Relaxed point defects in BeS (P63mc)

Each is one defect in a periodic cell, named by the atoms that it adds and removes. Nearby atoms may have rearranged, and its site needn't be the most stable one. Unless it was free, the lattice is the bulk crystal's, which may come from another functional.

Ag in place of one Be atom (AgBe35S36, charge +1), loosely relaxed in r2SCAN:
72
Lattice="10.3034 0 0 5.1517 8.923 0 0 0 11.3208" pbc="T T T"
Ag 10.236 1.945 0.036
Be 3.452 1.996 0.032
Be 8.541 5.016 0.02
Be 12.035 4.966 0.027
Be 6.899 7.859 0.022
Be 10.307 7.931 0.003
S 3.456 1.984 2.122
S 6.905 1.99 2.09
S 5.154 4.956 2.099
S 8.597 4.964 2.122
S 12.034 4.975 2.12
S 6.881 7.935 2.123
S 10.314 7.936 2.103
S 13.764 7.956 2.09
S 10.402 2.039 2.382
Be 5.181 0.994 2.815
Be 8.605 0.999 2.842
Be 3.445 3.973 2.832
Be 6.876 3.98 2.816
Be 5.167 6.937 2.816
Be 8.597 6.946 2.83
Be 12.038 6.963 2.814
Be 1.781 0.971 2.91
Be 10.321 4.032 2.908
S 5.163 0.994 4.922
S 3.435 3.966 4.941
S 6.871 3.976 4.921
S 5.162 6.935 4.921
S 8.598 6.947 4.935
S 12.028 6.951 4.923
S 1.749 0.979 5.002
S 8.604 0.999 4.951
S 10.311 4 5
Be 6.862 1.997 5.614
Be 5.147 4.952 5.639
Be 8.571 4.971 5.648
Be 6.875 7.908 5.649
Be 10.309 7.935 5.639
Be 13.748 7.915 5.614
Be 3.454 1.983 5.659
Be 10.327 1.995 5.675
Be 12.033 4.974 5.659
S 6.828 1.993 7.718
S 13.727 7.89 7.717
S 3.423 1.976 7.773
S 10.291 1.975 7.804
S 5.125 4.94 7.761
S 8.547 4.96 7.751
S 12.01 4.952 7.773
S 6.852 7.893 7.75
S 10.29 7.924 7.759
Be 8.517 0.953 8.346
Be 1.721 0.935 8.452
Be 5.139 0.983 8.455
Be 3.417 3.956 8.486
Be 6.846 3.967 8.463
Be 10.257 4 8.455
Be 5.14 6.92 8.463
Be 8.575 6.934 8.467
Be 12.004 6.935 8.455
S 8.37 0.867 10.406
S 1.912 0.803 10.544
S 10.238 4.227 10.542
S 5.153 0.984 10.582
S 3.413 3.955 10.604
S 6.861 3.976 10.586
S 5.158 6.93 10.585
S 8.599 6.948 10.588
S 12.016 6.947 10.578
Be 6.851 2.022 11.315
Be 5.134 4.946 11.314
Be 13.761 7.895 11.312

Ag in place of one Be atom (AgBe69S70, charge -1), relaxed in r2SCAN:
140
Lattice="10.3034 5.9487 -5.6604 3.4345 11.8973 5.6604 12.0206 -2.9743 5.6604" pbc="T T T"
S 8.584 4.965 -3.542
S 12.016 4.969 -3.541
S 10.302 7.931 -3.246
Be 6.88 3.97 -2.83
Be 10.302 3.983 -2.834
Be 8.582 6.939 -2.765
Be 12.022 6.942 -2.761
S 6.868 3.963 -0.707
S 10.296 3.978 -0.71
S 13.715 3.969 -0.715
S 17.109 3.966 -0.713
S 15.456 6.943 -0.706
S 13.73 9.91 -0.702
S 12.023 12.888 -0.706
S 8.564 6.928 -0.65
S 12.046 6.927 -0.645
S 10.304 9.942 -0.645
Be 3.474 1.959 -0.011
Be 6.898 1.983 0.007
Be 10.309 1.996 -0.005
Be 13.746 1.99 -0.008
Be 18.851 4.929 -0.015
Be 5.14 4.951 -0.002
Be 8.573 4.953 0.023
Be 12.013 4.951 0.028
Be 15.425 4.957 0.001
Be 6.858 7.924 0.023
Be 10.303 7.932 0.016
Be 13.748 7.931 0.026
Be 17.185 7.923 -0.002
Be 8.576 10.904 0.028
Be 12.024 10.915 0.026
Be 15.445 10.901 0.005
Be 13.737 13.896 -0.003
S 5.14 -0.988 2.117
S 3.427 1.981 2.123
S 6.867 1.987 2.124
S 10.288 1.998 2.095
S 13.761 2.001 2.092
S 17.181 1.989 2.117
S 1.71 4.953 2.123
S 5.148 4.956 2.121
S 8.579 4.957 2.133
S 12.018 4.952 2.139
S 15.456 4.967 2.115
S 18.894 4.953 2.118
S 6.864 7.927 2.134
S 10.302 7.932 2.135
S 13.746 7.938 2.137
S 17.18 7.934 2.118
S 20.614 7.923 2.119
S 8.579 10.908 2.14
S 12.029 10.911 2.137
S 15.455 10.907 2.122
S 18.887 10.907 2.122
S 10.311 13.878 2.115
S 13.743 13.887 2.117
S 17.171 13.879 2.123
Be 5.142 0.999 2.832
Be 8.588 0.994 2.831
Be 12.026 1.042 2.809
Be 15.461 0.996 2.828
Be 3.425 3.961 2.83
Be 6.864 3.965 2.84
Be 10.294 3.967 2.848
Be 13.748 3.973 2.843
Be 17.18 3.975 2.831
Be 5.148 6.938 2.84
Be 8.583 6.94 2.845
Be 12.022 6.94 2.841
Be 15.466 6.944 2.835
Be 18.902 6.932 2.827
Be 6.864 9.908 2.848
Be 10.303 9.918 2.841
Be 13.744 9.919 2.85
Be 17.174 9.916 2.838
Be 20.605 9.896 2.829
Be 8.595 12.896 2.843
Be 12.028 12.898 2.834
Be 15.456 12.891 2.838
Be 18.89 12.89 2.832
Be 17.155 15.873 2.829
Be 22.324 6.942 2.899
S 10.072 -2.117 4.848
S 12.024 1.269 4.844
S 5.391 12.754 4.846
S 8.594 0.987 4.944
S 15.45 0.989 4.943
S 15.473 6.955 4.944
S 3.434 9.924 4.943
S 20.598 9.893 4.946
S 22.293 12.834 4.947
S 12.043 12.896 4.943
S 18.887 12.888 4.94
S 6.862 3.967 4.957
S 10.272 4.012 4.958
S 13.771 4.021 4.955
S 17.17 3.966 4.953
S 5.149 6.934 4.957
S 8.586 6.94 4.96
S 12.023 6.948 4.952
S 18.896 6.927 4.951
S 6.893 9.866 4.958
S 10.311 9.913 4.952
S 13.746 9.919 4.959
S 17.175 9.918 4.952
S 8.65 12.89 4.956
S 15.46 12.89 4.952
Be 10.308 2.022 5.649
Be 13.738 2.03 5.65
Be 5.187 10.891 5.649
Be 23.998 13.861 5.645
Ag 12.028 -0.982 5.704
Be 8.574 4.972 5.668
Be 12.02 4.962 5.66
Be 15.469 4.983 5.667
Be 6.875 7.916 5.668
Be 10.306 7.934 5.668
Be 13.745 7.929 5.657
Be 17.186 7.931 5.655
Be 8.589 10.904 5.66
Be 12.021 10.915 5.657
Be 15.46 10.909 5.696
Be 18.898 10.91 5.652
Be 22.308 10.881 5.661
Be 20.602 13.878 5.657
S 12.017 4.946 7.777
S 15.457 4.955 7.784
S 10.303 7.933 7.782
S 13.736 7.908 7.756
S 17.177 7.913 7.756
S 11.999 10.917 7.756
S 15.459 10.909 7.805
S 18.916 10.919 7.753
Be 13.738 3.955 8.492
Be 12.021 6.928 8.494
Be 15.457 6.942 8.491
Be 10.292 9.923 8.494
Be 13.7 9.893 8.472
Be 17.217 9.896 8.471

Ag in place of one Be atom (AgBe69S70, atomic moments summing to 0.7 μB), relaxed in r2SCAN:
140
Lattice="10.3034 5.9487 -5.6604 3.4345 11.8973 5.6604 12.0206 -2.9743 5.6604" pbc="T T T"
S 8.594 4.971 -3.544
S 12.027 4.962 -3.534
S 10.338 7.953 -3.252
Be 6.878 3.971 -2.829
Be 10.31 3.974 -2.828
Be 8.591 6.945 -2.772
Be 12.045 6.93 -2.747
S 6.866 3.965 -0.711
S 10.301 3.977 -0.711
S 13.733 3.965 -0.709
S 17.145 3.965 -0.716
S 8.574 6.933 -0.666
S 15.458 6.942 -0.705
S 13.731 9.91 -0.701
S 12.025 12.89 -0.705
S 12.047 6.926 -0.643
S 10.305 9.944 -0.642
Be 3.471 1.963 0.012
Be 6.89 1.986 0.006
Be 10.305 1.995 -0.012
Be 13.745 1.987 -0.005
Be 12.022 4.948 0.028
Be 5.141 4.95 0.002
Be 8.578 4.953 0.018
Be 15.44 4.962 0.005
Be 18.856 4.97 0
Be 6.862 7.926 0.019
Be 10.309 7.934 0.023
Be 13.75 7.932 0.029
Be 17.173 7.935 0.003
Be 8.579 10.912 0.03
Be 12.028 10.915 0.029
Be 15.446 10.9 0.007
Be 13.742 13.88 0.003
S 5.146 -0.99 2.119
S 3.434 1.98 2.13
S 6.866 1.988 2.12
S 10.283 2.002 2.092
S 13.75 1.995 2.105
S 17.177 1.986 2.12
S 1.713 4.958 2.131
S 5.147 4.955 2.12
S 8.578 4.959 2.126
S 12.02 4.953 2.137
S 15.46 4.963 2.117
S 18.904 4.959 2.116
S 6.866 7.925 2.127
S 10.304 7.932 2.135
S 13.747 7.938 2.137
S 17.179 7.935 2.119
S 20.612 7.935 2.128
S 8.581 10.909 2.138
S 12.03 10.911 2.137
S 15.457 10.907 2.122
S 18.888 10.91 2.124
S 10.311 13.882 2.117
S 13.744 13.885 2.119
S 17.175 13.877 2.124
Be 5.152 0.994 2.836
Be 8.584 1 2.824
Be 12.005 1.042 2.796
Be 15.455 0.992 2.832
Be 3.431 3.964 2.84
Be 6.864 3.968 2.839
Be 10.292 3.976 2.84
Be 13.745 3.974 2.837
Be 17.18 3.972 2.831
Be 5.151 6.936 2.839
Be 8.584 6.941 2.842
Be 12.024 6.943 2.839
Be 15.464 6.943 2.832
Be 18.898 6.943 2.833
Be 6.871 9.902 2.842
Be 10.306 9.918 2.839
Be 13.747 9.92 2.845
Be 17.174 9.918 2.836
Be 20.605 9.913 2.836
Be 8.595 12.893 2.839
Be 12.028 12.896 2.833
Be 15.459 12.889 2.836
Be 18.892 12.89 2.835
Be 17.169 15.863 2.835
Be 22.325 6.968 2.916
S 10.106 -2.093 4.815
S 8.588 1.001 4.943
S 15.437 0.979 4.95
S 11.974 1.262 4.86
S 17.171 3.963 4.949
S 15.468 6.943 4.941
S 18.898 6.932 4.949
S 3.447 9.911 4.943
S 5.368 12.715 4.859
S 12.034 12.897 4.94
S 18.894 12.889 4.947
S 22.313 12.867 4.944
S 6.863 3.97 4.955
S 10.271 4.024 4.954
S 13.752 3.998 4.953
S 5.153 6.931 4.955
S 8.589 6.94 4.957
S 12.025 6.948 4.95
S 6.905 9.855 4.955
S 10.314 9.912 4.95
S 13.75 9.92 4.957
S 17.177 9.915 4.951
S 20.606 9.91 4.952
S 8.628 12.884 4.954
S 15.461 12.891 4.952
Be 13.747 7.928 5.645
Be 17.183 7.925 5.65
Be 12.022 10.915 5.644
Ag 12.034 -0.982 5.689
Be 13.74 2.017 5.674
Be 10.269 2.06 5.671
Be 8.567 4.978 5.671
Be 12.016 4.969 5.663
Be 15.468 4.969 5.666
Be 6.879 7.905 5.671
Be 10.306 7.933 5.664
Be 5.205 10.84 5.669
Be 8.595 10.896 5.663
Be 15.465 10.911 5.68
Be 18.897 10.909 5.657
Be 22.324 10.891 5.666
Be 24.039 13.848 5.66
Be 20.606 13.879 5.665
S 11.999 10.92 7.749
S 12.019 4.953 7.779
S 15.458 4.953 7.781
S 10.304 7.933 7.779
S 13.74 7.907 7.75
S 17.178 7.906 7.753
S 15.462 10.91 7.802
S 18.906 10.911 7.766
Be 13.702 9.896 8.411
Be 13.739 3.965 8.497
Be 12.02 6.934 8.484
Be 15.462 6.936 8.484
Be 10.296 9.918 8.484
Be 17.208 9.878 8.459
